Relaxed structures from a DFT study of these cases:
- HfCl4 adsorbed on a full inhibitor layer of (dimethylamino)trimethylsilane (bound by SiMe3(NMe2) → SiC5H14N* + ½ H2; 2.0 per nm²) on bare Co(0001)
- the reaction [C5H14NSi]* + HfCl4 → Cl* + [C5H14NSi]HfCl3* at a full inhibitor layer of (dimethylamino)trimethylsilane (bound by SiMe3(NMe2) → SiC5H14N* + ½ H2; 2.0 per nm²) on bare Co(0001)
- the reaction HfCl4 → HfCl4* (between the inhibitors) at a full inhibitor layer of (dimethylamino)trimethylsilane (bound by SiMe3(NMe2) → SiC5H14N* + ½ H2; 2.0 per nm²) on bare Co(0001)
- HfCl4 adsorbed on a full inhibitor layer of (dimethylamino)trimethylsilane (bound by SiMe3(NMe2) → SiC5H14N* + ½ H2; 2.0 per nm²), less one molecule per cell, on bare Co(0001)
- the reaction HfCl4 → HfCl3* + Cl* at a full inhibitor layer of (dimethylamino)trimethylsilane (bound by SiMe3(NMe2) → SiC5H14N* + ½ H2; 2.0 per nm²), less one molecule per cell, on bare Co(0001)

They can include metastable forms and reference structures, such as a clean host or a free molecule. Learned potentials proposed many of the starting structures, and made any amorphous part.

A slab (C15Cl4Co112H42HfN3Si3, net moment 200.5 μB), relaxed in r2SCAN+rVV10 with the first 56 atoms held:
180
Lattice="13.0347 0 0 -6.5174 11.2884 0 0 0 27.5" pbc="T T F"
Co 3.724 0.537 6
Co 10.242 0.537 6
Co -0.466 1.344 6
Co 6.052 1.344 6
Co 1.862 2.15 6
Co 8.38 2.15 6
Co 4.19 2.957 6
Co 10.707 2.957 6
Co 0 3.763 6
Co 6.517 3.763 6
Co 2.328 4.569 6
Co 8.845 4.569 6
Co -1.862 5.375 6
Co 4.655 5.375 6
Co 0.465 6.182 6
Co 6.983 6.182 6
Co -3.724 6.988 6
Co 2.793 6.988 6
Co -1.397 7.794 6
Co 5.121 7.794 6
Co 0.931 8.601 6
Co 7.448 8.601 6
Co -3.259 9.407 6
Co 3.259 9.407 6
Co -0.931 10.213 6
Co 5.586 10.213 6
Co -5.121 11.02 6
Co 1.397 11.02 6
Co 5.121 0.269 8.001
Co 11.638 0.269 8.001
Co 0.931 1.075 8.001
Co 7.448 1.075 8.001
Co 3.259 1.881 8.001
Co 9.776 1.881 8.001
Co -0.931 2.688 8.001
Co 5.586 2.688 8.001
Co 1.397 3.494 8.001
Co 7.914 3.494 8.001
Co 3.724 4.3 8.001
Co 10.242 4.3 8.001
Co -0.465 5.107 8.001
Co 6.052 5.107 8.001
Co 1.862 5.913 8.001
Co 8.38 5.913 8.001
Co -2.328 6.719 8.001
Co 4.19 6.719 8.001
Co 0 7.526 8.001
Co 6.517 7.526 8.001
Co -4.19 8.332 8.001
Co 2.328 8.332 8.001
Co -1.862 9.138 8.001
Co 4.655 9.138 8.001
Co 0.466 9.945 8.001
Co 6.983 9.945 8.001
Co -3.724 10.751 8.001
Co 2.793 10.751 8.001
Co 10.25 0.55 10.037
Co -0.454 1.348 10.027
Co 8.376 2.157 10.048
Co 6.526 3.767 10.044
Co 2.345 4.57 10.035
Co 6.992 6.186 10.035
Co -3.702 6.992 10.048
Co -1.394 7.802 10.045
Co 0.953 8.608 10.046
Co 7.46 8.603 10.041
Co -5.105 11.024 10.049
Co 1.412 11.022 10.036
Co 3.746 0.546 10.113
Co 6.034 1.327 10.095
Co 1.878 2.154 10.052
Co 4.19 2.961 10.061
Co 10.712 2.973 10.06
Co 0 3.791 10.09
Co 8.865 4.57 10.057
Co -1.84 5.379 10.104
Co 4.661 5.4 10.062
Co 0.448 6.164 10.081
Co 2.797 6.994 10.068
Co 5.121 7.813 10.105
Co -3.252 9.431 10.059
Co 3.291 9.406 10.112
Co -0.931 10.247 10.09
Co 5.578 10.191 10.085
Co 11.641 0.264 11.944
Co 0.912 1.08 11.942
Co 1.86 5.88 11.933
Co 8.369 5.915 11.939
Co 0.03 7.558 11.938
Co -4.17 8.348 11.944
Co 7.456 1.087 11.959
Co 3.257 1.9 12.036
Co 9.781 1.898 11.954
Co -0.92 2.663 11.956
Co 5.606 2.723 11.958
Co 1.416 3.491 11.957
Co 7.929 3.498 11.979
Co 3.741 4.316 11.964
Co 10.248 4.302 12.032
Co 6.051 5.118 11.962
Co -2.329 6.721 12.024
Co 4.194 6.738 12.046
Co 6.566 7.524 11.957
Co 2.345 8.327 12.03
Co -1.844 9.122 11.951
Co 0.479 9.957 11.963
Co 6.999 9.952 11.959
Co -3.728 10.762 12.037
Co 2.783 10.799 11.95
Co -0.433 5.092 12.24
Co 5.143 0.259 12.272
Co 4.687 9.152 12.265
C 3.544 0.674 13.764
C -1.973 5.471 13.766
C 3.614 8.052 13.78
H 3.112 1.634 14.111
H -2.632 4.645 14.087
H -2.443 6.394 14.149
H -0.222 7.371 14.107
H 2.553 8.159 14.09
H 2.766 10.477 14.118
H -3.691 11.181 14.081
H 5.371 2.5 14.155
H 3.957 7.069 14.154
H 7.333 7.441 14.247
N -0.614 5.299 14.316
H -2.346 8.512 14.287
N 4.415 9.16 14.331
N 4.871 0.449 14.367
H -0.767 1.862 14.351
H 1.917 3.662 14.788
C -0.046 6.556 14.825
H 0.6 9.589 14.82
C 3.586 10.272 14.823
H -5.892 10.597 14.762
C 5.471 1.685 14.889
H 10.725 2.564 14.855
H 6.074 6.394 14.904
H 4.187 11.177 14.908
H 1.032 6.449 14.956
H 6.537 1.532 15.066
C -1.264 2.435 15.144
C 6.674 7.283 15.111
C -2.625 8.994 15.23
H -3.685 9.244 15.155
Cl 8.108 4.015 15.267
Si -0.396 4.022 15.56
Si 5.668 8.777 15.555
Si -1.554 10.459 15.624
C 6.753 10.278 15.736
H 4.973 2.017 15.811
C 1.437 3.767 15.769
H -0.508 6.857 15.775
C 0.233 9.976 15.777
H 3.125 10.031 15.789
H 7.328 7.081 15.969
H -2.516 8.259 16.038
H 11.788 1.83 16.058
H 0.857 10.829 16.053
H 6.218 11.12 16.176
H 1.633 2.856 16.341
H 1.918 4.598 16.29
H -5.437 10.047 16.392
H 0.369 9.206 16.541
H -2.18 5.095 16.906
H 3.964 7.703 17.02
H 3.345 0.368 17.083
C -1.195 4.671 17.132
Cl 4.823 4.653 17.06
C 4.781 8.416 17.167
C -2.2 11.177 17.231
Hf 7.087 4.263 17.306
H -0.607 5.44 17.637
H 4.368 9.315 17.63
H 4.987 0.618 17.688
H -1.351 3.855 17.843
H 5.476 7.968 17.882
H -2.346 10.367 17.951
Cl 7.389 2.272 18.432
Cl 8.107 5.956 18.508

A slab (C15Cl4Co112H42HfN3Si3, net moment 200.5 μB), relaxed in r2SCAN+rVV10 with the first 56 atoms held:
180
Lattice="13.0347 0 0 -6.5174 11.2884 0 0 0 27.5" pbc="T T F"
Co 3.724 0.537 6
Co 10.242 0.537 6
Co -0.466 1.344 6
Co 6.052 1.344 6
Co 1.862 2.15 6
Co 8.38 2.15 6
Co 4.19 2.957 6
Co 10.707 2.957 6
Co 0 3.763 6
Co 6.517 3.763 6
Co 2.328 4.569 6
Co 8.845 4.569 6
Co -1.862 5.375 6
Co 4.655 5.375 6
Co 0.465 6.182 6
Co 6.983 6.182 6
Co -3.724 6.988 6
Co 2.793 6.988 6
Co -1.397 7.794 6
Co 5.121 7.794 6
Co 0.931 8.601 6
Co 7.448 8.601 6
Co -3.259 9.407 6
Co 3.259 9.407 6
Co -0.931 10.213 6
Co 5.586 10.213 6
Co -5.121 11.02 6
Co 1.397 11.02 6
Co 5.121 0.269 8.001
Co 11.638 0.269 8.001
Co 0.931 1.075 8.001
Co 7.448 1.075 8.001
Co 3.259 1.881 8.001
Co 9.776 1.881 8.001
Co -0.931 2.688 8.001
Co 5.586 2.688 8.001
Co 1.397 3.494 8.001
Co 7.914 3.494 8.001
Co 3.724 4.3 8.001
Co 10.242 4.3 8.001
Co -0.465 5.107 8.001
Co 6.052 5.107 8.001
Co 1.862 5.913 8.001
Co 8.38 5.913 8.001
Co -2.328 6.719 8.001
Co 4.19 6.719 8.001
Co 0 7.526 8.001
Co 6.517 7.526 8.001
Co -4.19 8.332 8.001
Co 2.328 8.332 8.001
Co -1.862 9.138 8.001
Co 4.655 9.138 8.001
Co 0.466 9.945 8.001
Co 6.983 9.945 8.001
Co -3.724 10.751 8.001
Co 2.793 10.751 8.001
Co 10.248 0.549 10.038
Co -0.457 1.347 10.027
Co 1.875 2.154 10.049
Co 8.375 2.156 10.048
Co 6.524 3.766 10.044
Co 2.344 4.57 10.036
Co 6.99 6.185 10.036
Co -3.703 6.992 10.048
Co -1.395 7.801 10.044
Co 0.953 8.607 10.046
Co 7.46 8.602 10.041
Co -5.107 11.023 10.047
Co 1.411 11.022 10.037
Co 3.744 0.546 10.111
Co 6.033 1.326 10.095
Co 4.189 2.961 10.06
Co 10.71 2.972 10.06
Co -0.002 3.789 10.088
Co 8.863 4.569 10.056
Co -1.842 5.378 10.102
Co 4.66 5.399 10.061
Co 0.447 6.162 10.081
Co 2.795 6.993 10.068
Co 5.12 7.813 10.105
Co -3.253 9.431 10.059
Co 3.289 9.405 10.112
Co -0.932 10.247 10.089
Co 5.576 10.19 10.086
Co 11.64 0.264 11.945
Co 0.91 1.08 11.94
Co 1.859 5.88 11.935
Co 8.368 5.915 11.939
Co 0.03 7.557 11.937
Co -4.171 8.347 11.944
Co -1.844 9.121 11.949
Co 7.453 1.086 11.962
Co 3.255 1.9 12.031
Co 9.779 1.897 11.954
Co -0.922 2.662 11.956
Co 5.605 2.722 11.958
Co 1.415 3.49 11.955
Co 7.927 3.498 11.979
Co 3.74 4.315 11.963
Co 10.247 4.301 12.033
Co 6.051 5.117 11.963
Co -2.327 6.719 12.022
Co 4.194 6.739 12.047
Co 6.566 7.524 11.958
Co 2.346 8.327 12.033
Co 0.478 9.957 11.963
Co 6.999 9.951 11.958
Co -3.728 10.761 12.034
Co 2.783 10.798 11.951
Co -0.436 5.09 12.232
Co 5.138 0.258 12.272
Co 4.687 9.151 12.269
C 3.525 0.681 13.76
C -1.981 5.473 13.765
C 3.616 8.051 13.787
H 3.091 1.642 14.105
H -2.641 4.65 14.09
H -2.449 6.398 14.146
H -0.223 7.373 14.094
H 2.554 8.161 14.092
H 2.769 10.475 14.121
H -3.708 11.189 14.08
H 5.327 2.519 14.158
H 3.954 7.067 14.163
N -0.62 5.302 14.31
H 7.347 7.446 14.273
H -2.317 8.52 14.269
N 4.416 9.158 14.34
N 4.852 0.461 14.364
H -0.766 1.856 14.372
H 1.906 3.647 14.749
H 10.723 2.569 14.845
C -0.047 6.559 14.814
C 3.586 10.271 14.83
H -5.896 10.601 14.771
C 5.445 1.702 14.885
H 6.084 6.394 14.913
H 1.031 6.45 14.942
H 0.594 9.632 14.865
H 4.185 11.176 14.916
H 6.513 1.557 15.052
C 6.68 7.283 15.13
H -3.686 9.228 15.11
C -1.271 2.439 15.151
C -2.624 8.997 15.206
Cl 8.118 3.966 15.319
Si -0.394 4.025 15.553
Si 5.669 8.777 15.565
Si -1.584 10.476 15.626
C 1.439 3.759 15.735
C 6.759 10.276 15.747
H 4.95 2.024 15.812
H -0.506 6.864 15.764
C 0.206 10.013 15.816
H 3.121 10.03 15.794
H 7.325 7.076 15.994
H -2.513 8.264 16.013
H 11.766 1.845 16.072
H 0.819 10.868 16.11
H 1.934 4.587 16.247
H 6.231 11.117 16.2
H 1.637 2.848 16.309
H -5.424 10.036 16.389
H 0.331 9.238 16.578
H -2.16 5.074 16.95
H 3.267 0.378 17.028
H 3.964 7.71 17.031
C -1.159 4.674 17.141
Cl 4.856 4.673 17.116
C 4.78 8.423 17.178
C -2.28 11.193 17.212
Hf 7.105 4.209 17.361
H -0.571 5.458 17.62
H 4.364 9.322 17.637
H 4.89 0.642 17.682
H -1.268 3.859 17.862
H 5.473 7.977 17.896
H -2.443 10.389 17.935
Cl 7.34 2.206 18.486
Cl 8.158 5.869 18.579

A slab (C15Cl4Co112H42HfN3Si3, net moment 200.4 μB), relaxed in r2SCAN+rVV10 with the first 56 atoms held:
180
Lattice="13.0347 0 0 -6.5174 11.2884 0 0 0 27.5" pbc="T T F"
Co 3.724 0.537 6
Co 10.242 0.537 6
Co -0.466 1.344 6
Co 6.052 1.344 6
Co 1.862 2.15 6
Co 8.38 2.15 6
Co 4.19 2.957 6
Co 10.707 2.957 6
Co 0 3.763 6
Co 6.517 3.763 6
Co 2.328 4.569 6
Co 8.845 4.569 6
Co -1.862 5.375 6
Co 4.655 5.375 6
Co 0.465 6.182 6
Co 6.983 6.182 6
Co -3.724 6.988 6
Co 2.793 6.988 6
Co -1.397 7.794 6
Co 5.121 7.794 6
Co 0.931 8.601 6
Co 7.448 8.601 6
Co -3.259 9.407 6
Co 3.259 9.407 6
Co -0.931 10.213 6
Co 5.586 10.213 6
Co -5.121 11.02 6
Co 1.397 11.02 6
Co 5.121 0.269 8.001
Co 11.638 0.269 8.001
Co 0.931 1.075 8.001
Co 7.448 1.075 8.001
Co 3.259 1.881 8.001
Co 9.776 1.881 8.001
Co -0.931 2.688 8.001
Co 5.586 2.688 8.001
Co 1.397 3.494 8.001
Co 7.914 3.494 8.001
Co 3.724 4.3 8.001
Co 10.242 4.3 8.001
Co -0.465 5.107 8.001
Co 6.052 5.107 8.001
Co 1.862 5.913 8.001
Co 8.38 5.913 8.001
Co -2.328 6.719 8.001
Co 4.19 6.719 8.001
Co 0 7.526 8.001
Co 6.517 7.526 8.001
Co -4.19 8.332 8.001
Co 2.328 8.332 8.001
Co -1.862 9.138 8.001
Co 4.655 9.138 8.001
Co 0.466 9.945 8.001
Co 6.983 9.945 8.001
Co -3.724 10.751 8.001
Co 2.793 10.751 8.001
Co 10.245 0.541 10.049
Co -0.458 1.357 10.022
Co 2.342 4.577 10.032
Co 4.667 5.379 10.036
Co 6.987 6.192 10.035
Co -3.705 6.994 10.042
Co 2.79 7.001 10.047
Co 0.948 8.6 10.034
Co 7.464 8.606 10.027
Co -5.118 11.028 10.028
Co 3.749 0.565 10.094
Co 6.064 1.317 10.121
Co 8.361 2.149 10.09
Co 1.89 2.157 10.069
Co 4.203 2.942 10.081
Co 10.709 2.971 10.06
Co 0 3.794 10.09
Co 6.539 3.779 10.055
Co 8.866 4.567 10.055
Co -1.84 5.384 10.102
Co 0.444 6.163 10.082
Co -1.401 7.813 10.066
Co 5.117 7.828 10.079
Co -3.248 9.422 10.05
Co 3.278 9.408 10.097
Co -0.932 10.228 10.072
Co 5.571 10.196 10.081
Co 1.42 11.038 10.071
Co 11.664 0.281 11.938
Co 0.935 1.077 11.935
Co 9.796 1.884 11.948
Co 3.714 4.312 11.947
Co 1.865 5.923 11.932
Co 8.377 5.942 11.922
Co 4.2 6.7 11.94
Co 6.535 7.539 11.946
Co 0.017 7.551 11.94
Co -4.196 8.338 11.944
Co 0.475 9.945 11.916
Co 6.994 9.945 11.937
Co -3.754 10.774 11.945
Co -0.913 2.666 11.961
Co 5.624 2.692 11.98
Co 1.395 3.505 11.953
Co 7.958 3.52 12.007
Co 10.255 4.304 12.027
Co 6.049 5.144 11.983
Co -2.336 6.737 12.022
Co 2.342 8.326 12.024
Co -1.892 9.148 12.004
Co 2.828 10.735 12.01
Co 7.491 1.048 12.122
Co 3.271 1.914 12.112
Co 5.104 0.216 12.173
Co 4.697 9.113 12.239
Co -0.445 5.108 12.263
C -2.007 5.485 13.731
C 3.175 9.388 13.766
H -2.009 9.442 13.86
Cl 6.455 3.937 13.971
H -2.51 6.427 14.047
H 11.403 0.039 14.102
H 2.55 0.119 14.086
H -2.685 4.67 14.062
H 4.088 5.968 14.134
H -0.436 7.452 14.108
H 2.522 8.546 14.077
H 2.703 10.31 14.141
C -1.478 10.416 14.059
N 4.534 9.254 14.316
Hf 5.303 1.57 14.419
Cl 3.116 2.813 14.383
N -0.68 5.363 14.365
H -0.486 10.131 14.422
H 11.481 2.274 14.49
H 7.08 7.226 14.462
Cl 7.729 0.983 14.574
H 0.214 2.161 14.568
C -0.153 6.661 14.821
H 0.932 6.617 14.875
C 5.013 10.537 14.853
H -4.02 9.9 15.013
C -3.684 10.941 15.042
C -0.681 2.443 15.131
C 3.956 6.385 15.142
H 6.076 10.475 15.093
N -2.222 11.013 15.242
H 2.887 6.524 15.309
C 6.751 7.614 15.434
Si 4.92 7.929 15.478
H 7.332 8.514 15.644
Si -0.615 4.189 15.734
H 4.441 10.838 15.739
H 2.322 0.202 15.833
H 4.302 5.614 15.839
H -0.555 6.947 15.802
H -2.523 8.035 15.755
H -0.773 1.778 15.995
H 1.829 4.522 16.055
H 7.004 6.864 16.191
H 9.998 4.16 16.345
H 0.498 9.509 16.322
Cl 5.532 2.371 16.742
C 0.947 4.505 16.696
C -2.604 8.498 16.741
C -2.112 4.513 16.808
Si -1.848 10.211 16.837
H -2.241 5.573 17.036
H -3.662 8.513 17.011
C -0.009 10.094 17.093
H 0.458 11.078 17.14
C 4.418 8.529 17.181
H 3.398 8.923 17.181
H 0.909 5.438 17.262
H 1.091 3.69 17.411
H -2.099 7.845 17.458
H 5.078 9.303 17.577
H -2.004 3.983 17.758
H 4.445 7.688 17.879
H 0.158 9.592 18.051
H -3.781 11.104 18.114
C -2.696 11.09 18.239
H 4.172 0.823 18.37
H -2.489 10.529 19.156

A slab (C15Co112H42N3Si3, net moment 200.8 μB), relaxed in r2SCAN+rVV10 with the first 56 atoms held:
175
Lattice="13.0347 0 0 -6.5174 11.2884 0 0 0 25" pbc="T T F"
Co 3.724 0.537 6
Co 10.242 0.537 6
Co -0.466 1.344 6
Co 6.052 1.344 6
Co 1.862 2.15 6
Co 8.38 2.15 6
Co 4.19 2.957 6
Co 10.707 2.957 6
Co 0 3.763 6
Co 6.517 3.763 6
Co 2.328 4.569 6
Co 8.845 4.569 6
Co -1.862 5.375 6
Co 4.655 5.375 6
Co 0.465 6.182 6
Co 6.983 6.182 6
Co -3.724 6.988 6
Co 2.793 6.988 6
Co -1.397 7.794 6
Co 5.121 7.794 6
Co 0.931 8.601 6
Co 7.448 8.601 6
Co -3.259 9.407 6
Co 3.259 9.407 6
Co -0.931 10.213 6
Co 5.586 10.213 6
Co -5.121 11.02 6
Co 1.397 11.02 6
Co 5.121 0.269 8.001
Co 11.638 0.269 8.001
Co 0.931 1.075 8.001
Co 7.448 1.075 8.001
Co 3.259 1.881 8.001
Co 9.776 1.881 8.001
Co -0.931 2.688 8.001
Co 5.586 2.688 8.001
Co 1.397 3.494 8.001
Co 7.914 3.494 8.001
Co 3.724 4.3 8.001
Co 10.242 4.3 8.001
Co -0.465 5.107 8.001
Co 6.052 5.107 8.001
Co 1.862 5.913 8.001
Co 8.38 5.913 8.001
Co -2.328 6.719 8.001
Co 4.19 6.719 8.001
Co 0 7.526 8.001
Co 6.517 7.526 8.001
Co -4.19 8.332 8.001
Co 2.328 8.332 8.001
Co -1.862 9.138 8.001
Co 4.655 9.138 8.001
Co 0.466 9.945 8.001
Co 6.983 9.945 8.001
Co -3.724 10.751 8.001
Co 2.793 10.751 8.001
Co 6.064 1.349 10.042
Co -0.467 1.352 10.023
Co 1.865 2.161 10.031
Co 8.385 2.171 10.05
Co 4.206 2.954 10.049
Co 2.349 4.57 10.034
Co 6.99 6.185 10.047
Co 2.798 7 10.036
Co -1.405 7.798 10.04
Co 0.95 8.602 10.033
Co -0.913 10.224 10.025
Co 3.711 0.518 10.087
Co 10.232 0.528 10.092
Co 10.702 2.975 10.069
Co -0.01 3.793 10.088
Co 6.528 3.769 10.064
Co 8.863 4.585 10.068
Co -1.848 5.385 10.11
Co 4.669 5.378 10.052
Co 0.449 6.156 10.075
Co -3.715 7.011 10.071
Co 5.118 7.811 10.053
Co 7.454 8.604 10.069
Co -3.264 9.435 10.084
Co 3.266 9.434 10.108
Co 5.602 10.209 10.075
Co -5.1 11.016 10.108
Co 1.446 11.029 10.096
Co 0.921 1.126 11.932
Co 3.278 1.898 11.947
Co 1.417 3.51 11.948
Co 1.887 5.903 11.928
Co 4.207 6.684 11.947
Co 0.022 7.551 11.91
Co -1.838 9.154 11.936
Co 0.448 9.97 11.929
Co 5.131 0.294 11.959
Co 11.636 0.281 11.957
Co 7.461 1.101 11.966
Co 9.77 1.899 11.977
Co -0.936 2.678 11.959
Co 5.6 2.692 11.988
Co 7.925 3.51 11.984
Co 3.739 4.294 11.98
Co 6.063 5.098 11.992
Co 8.357 5.936 11.965
Co -2.335 6.751 12.03
Co 6.494 7.505 11.955
Co 2.333 8.307 11.998
Co -4.189 8.369 12.018
Co 4.656 9.132 12.041
Co 6.973 9.936 12.032
Co 10.241 4.323 12.053
Co -0.434 5.102 12.232
Co -3.705 10.774 12.262
Co 2.8 10.767 12.305
C -1.909 5.585 13.783
C 3.142 9.099 13.759
C -4.79 9.766 13.784
H 0.748 0.826 13.919
H 0.582 9.604 13.887
H -0.169 7.499 13.985
H 2.591 8.162 14.007
H 7.166 9.819 14.045
H -2.348 6.555 14.094
H 4.17 8.929 14.118
H -2.573 4.804 14.186
H -4.41 8.822 14.202
H -0.739 2.204 14.313
N -0.532 5.439 14.3
N -4.066 10.93 14.323
N 2.532 10.26 14.43
H -1.609 8.993 14.481
C 1.587 0.781 14.637
H 2.149 1.712 14.572
H 5.274 1.026 14.703
H 1.18 6.589 14.7
C 0.096 6.703 14.697
C 1.116 10.054 14.743
H 5.48 11.15 14.802
H 2.09 3.992 14.895
H 0.638 11.004 14.976
H 10.848 2.822 15.088
C -1.115 2.681 15.224
H 8.952 1.748 15.482
C -2.026 9.117 15.486
H 1.123 0.689 15.626
Si -0.267 4.268 15.619
H 0.979 9.348 15.574
C 4.745 0.92 15.657
H -0.247 7.042 15.683
H -2.689 8.273 15.688
H 5.48 9.637 15.719
Si -2.904 10.734 15.663
C 5.159 10.682 15.733
H 4.197 1.851 15.821
C 1.575 4.11 15.856
Si 3.318 10.772 15.951
H -0.974 1.989 16.056
H -1.206 9.07 16.207
C 9.105 1.145 16.381
H 1.993 4.99 16.35
H 5.486 0.833 16.457
H 1.808 3.244 16.48
H 5.67 11.166 16.569
H 8.132 1.014 16.861
H -2.109 5.222 16.99
H 3.063 8.507 16.954
H 9.736 1.708 17.07
C -1.068 4.944 17.176
H -4.725 9.995 17.194
C 2.91 9.533 17.303
C -3.866 10.669 17.274
H 2.288 0.357 17.599
H -0.553 5.813 17.59
H 1.89 9.616 17.682
H -1.073 4.171 17.949
H 3.587 9.688 18.148
H -3.221 10.281 18.067

A slab (C15Cl4Co112H42HfN3Si3, net moment 200.1 μB), relaxed in r2SCAN+rVV10 with the first 56 atoms held:
180
Lattice="13.0347 0 0 -6.5174 11.2884 0 0 0 27.5" pbc="T T F"
Co 3.724 0.537 6
Co 10.242 0.537 6
Co -0.466 1.344 6
Co 6.052 1.344 6
Co 1.862 2.15 6
Co 8.38 2.15 6
Co 4.19 2.957 6
Co 10.707 2.957 6
Co 0 3.763 6
Co 6.517 3.763 6
Co 2.328 4.569 6
Co 8.845 4.569 6
Co -1.862 5.375 6
Co 4.655 5.375 6
Co 0.465 6.182 6
Co 6.983 6.182 6
Co -3.724 6.988 6
Co 2.793 6.988 6
Co -1.397 7.794 6
Co 5.121 7.794 6
Co 0.931 8.601 6
Co 7.448 8.601 6
Co -3.259 9.407 6
Co 3.259 9.407 6
Co -0.931 10.213 6
Co 5.586 10.213 6
Co -5.121 11.02 6
Co 1.397 11.02 6
Co 5.121 0.269 8.001
Co 11.638 0.269 8.001
Co 0.931 1.075 8.001
Co 7.448 1.075 8.001
Co 3.259 1.881 8.001
Co 9.776 1.881 8.001
Co -0.931 2.688 8.001
Co 5.586 2.688 8.001
Co 1.397 3.494 8.001
Co 7.914 3.494 8.001
Co 3.724 4.3 8.001
Co 10.242 4.3 8.001
Co -0.465 5.107 8.001
Co 6.052 5.107 8.001
Co 1.862 5.913 8.001
Co 8.38 5.913 8.001
Co -2.328 6.719 8.001
Co 4.19 6.719 8.001
Co 0 7.526 8.001
Co 6.517 7.526 8.001
Co -4.19 8.332 8.001
Co 2.328 8.332 8.001
Co -1.862 9.138 8.001
Co 4.655 9.138 8.001
Co 0.466 9.945 8.001
Co 6.983 9.945 8.001
Co -3.724 10.751 8.001
Co 2.793 10.751 8.001
Co 10.252 0.545 10.031
Co -0.461 1.346 10.024
Co 8.382 2.144 10.031
Co 1.862 2.152 10.034
Co 6.515 3.754 10.048
Co 2.347 4.564 10.031
Co 4.651 5.392 10.038
Co -1.403 7.795 10.04
Co 0.955 8.606 10.041
Co -0.923 10.22 10.038
Co 3.712 0.505 10.099
Co 6.058 1.347 10.08
Co 4.199 2.946 10.055
Co 10.707 2.981 10.057
Co -0.004 3.787 10.088
Co 8.862 4.605 10.068
Co -1.838 5.381 10.104
Co 0.447 6.156 10.075
Co 7.01 6.17 10.055
Co -3.723 6.989 10.111
Co 2.781 7.005 10.06
Co 5.119 7.818 10.06
Co 7.456 8.596 10.055
Co -3.262 9.421 10.087
Co 3.275 9.413 10.098
Co 5.599 10.201 10.072
Co -5.101 11.005 10.105
Co 1.404 11.04 10.055
Co 11.642 0.245 11.929
Co 0.915 1.099 11.94
Co 3.248 1.878 11.95
Co 9.77 1.922 11.948
Co 7.935 3.498 11.94
Co 6.011 5.093 11.947
Co 1.875 5.892 11.928
Co 4.199 6.712 11.946
Co 6.503 7.5 11.924
Co 0.04 7.55 11.924
Co -1.817 9.141 11.942
Co 0.483 9.954 11.929
Co 5.123 0.263 11.993
Co 7.469 1.106 12.037
Co -0.927 2.662 11.951
Co 5.573 2.707 12.041
Co 1.418 3.495 11.952
Co 3.728 4.294 11.971
Co 10.243 4.307 12.037
Co -2.306 6.735 12.022
Co -4.169 8.364 12.004
Co 6.963 9.914 12.028
Co 2.799 10.815 11.959
Co 8.335 5.913 12.118
Co 2.342 8.354 12.064
Co -0.427 5.086 12.219
Co 4.623 9.108 12.156
Co -3.719 10.76 12.27
C -4.792 9.648 13.728
C -1.842 5.514 13.759
H 2.429 8.169 13.848
C 3.543 8.458 13.878
H 3.06 11.232 13.913
H 0.667 0.598 14.008
H 7.151 9.674 13.987
Cl 6.163 1.375 14.063
H -0.651 2.088 14.125
H -2.53 4.743 14.141
H -2.265 6.485 14.086
H -0.058 7.385 14.074
H -4.417 8.678 14.104
H 4.046 7.539 14.209
Hf 7.224 3.802 14.284
N -0.49 5.314 14.287
N -4.098 10.778 14.361
H -0.882 9.982 14.599
C 1.479 0.548 14.749
Cl 8.131 6.03 14.709
C 0.171 6.545 14.745
H -1.896 8.542 14.686
H 1.759 10.269 14.681
H 1.98 1.511 14.795
H 10.842 2.599 14.831
H 1.251 6.398 14.752
C 2.809 10.581 14.79
N 3.712 9.467 14.885
C -1.127 2.49 15.028
H 2.057 3.799 15.033
Cl 5.043 4.436 15.079
C -1.57 9.427 15.24
Si -0.349 4.071 15.584
H 0.999 0.333 15.716
H -0.167 6.84 15.747
H 6.477 8.321 15.698
H 2.894 11.243 15.651
H 12.008 1.736 15.816
Si -3.037 10.417 15.772
H 4.113 1.553 15.863
C 1.468 3.914 15.949
H 5.46 6.898 15.888
Cl 8.552 2.789 15.992
H -1.023 9.083 16.124
C 5.708 7.866 16.324
H 1.856 4.786 16.48
Si 4.245 8.988 16.494
C 3.923 0.75 16.576
H 1.66 3.045 16.583
H -4.222 8.375 16.585
H -2.313 4.995 16.779
H 2.559 7.206 16.818
H 5.536 11.051 16.906
C -4.028 9.378 16.97
C -1.296 4.711 17.063
H 4.835 0.626 17.168
H -4.989 9.828 17.229
H 3.133 1.077 17.256
H 6.155 7.671 17.303
C 2.834 8.113 17.364
H 1.948 8.75 17.431
C 4.745 10.519 17.441
H -0.816 5.563 17.548
H 3.931 11.222 17.624
H -1.386 3.916 17.809
H -3.461 9.269 17.9
H 3.108 7.814 18.379
H 5.148 10.222 18.413
